Relaxed crystal structures

Ru2ZrSi (Fm-3m), relaxed in r2SCAN:
{"group": "Fm-3m", "cell": {"a": 6.176}, "sites": [["Zr", "4a", 0, 0, 0], ["Si", "4b", 0.5, 0.5, 0.5], ["Ru", "8c", 0.25, 0.25, 0.25]]}

ZrRhAs (F-43m), relaxed in PBEsol:
{"group": "F-43m", "cell": {"a": 6.031}, "sites": [["Zr", "4a", 0, 0, 0], ["As", "4b", 0.5, 0.5, 0.5], ["Rh", "4c", 0.25, 0.25, 0.25]]}

LiZrCoSi (F-43m), relaxed in r2SCAN:
{"group": "F-43m", "cell": {"a": 5.94}, "sites": [["Zr", "4a", 0, 0, 0], ["Si", "4b", 0.5, 0.5, 0.5], ["Co", "4c", 0.25, 0.25, 0.25], ["Li", "4d", 0.75, 0.75, 0.75]]}

Ru2ZrGe (Fm-3m), relaxed in r2SCAN:
{"group": "Fm-3m", "cell": {"a": 6.245}, "sites": [["Zr", "4a", 0, 0, 0], ["Ge", "4b", 0.5, 0.5, 0.5], ["Ru", "8c", 0.25, 0.25, 0.25]]}

FeZrTe (F-43m), relaxed in r2SCAN:
{"group": "F-43m", "cell": {"a": 6.056}, "sites": [["Zr", "4a", 0, 0, 0], ["Te", "4b", 0.5, 0.5, 0.5], ["Fe", "4c", 0.25, 0.25, 0.25]]}

FeZrTe (F-43m), relaxed in PBEsol:
{"group": "F-43m", "cell": {"a": 6.011}, "sites": [["Zr", "4a", 0, 0, 0], ["Te", "4b", 0.5, 0.5, 0.5], ["Fe", "4c", 0.25, 0.25, 0.25]]}

Os2ZrSn (Fm-3m), relaxed in r2SCAN:
{"group": "Fm-3m", "cell": {"a": 6.473}, "sites": [["Zr", "4a", 0, 0, 0], ["Sn", "4b", 0.5, 0.5, 0.5], ["Os", "8c", 0.25, 0.25, 0.25]]}

ZrCoSb (P-62m), relaxed in r2SCAN:
{"group": "P-62m", "cell": {"a": 6.964, "c": 3.844}, "sites": [["Zr", "3g", 0.6159, 0, 0.5], ["Sb", "3f", 0.2801, 0, 0], ["Co", "1b", 0, 0, 0.5], ["Co", "2c", "1/3", "2/3", 0]]}

ZrCoSb (P63mc), relaxed in r2SCAN:
{"group": "P6_3mc", "cell": {"a": 4.257, "c": 6.933}, "sites": [["Zr", "2a", 0, 0, 0.22], ["Co", "2b", "1/3", "2/3", 0.09], ["Sb", "2b", "1/3", "2/3", 0.4678]]}
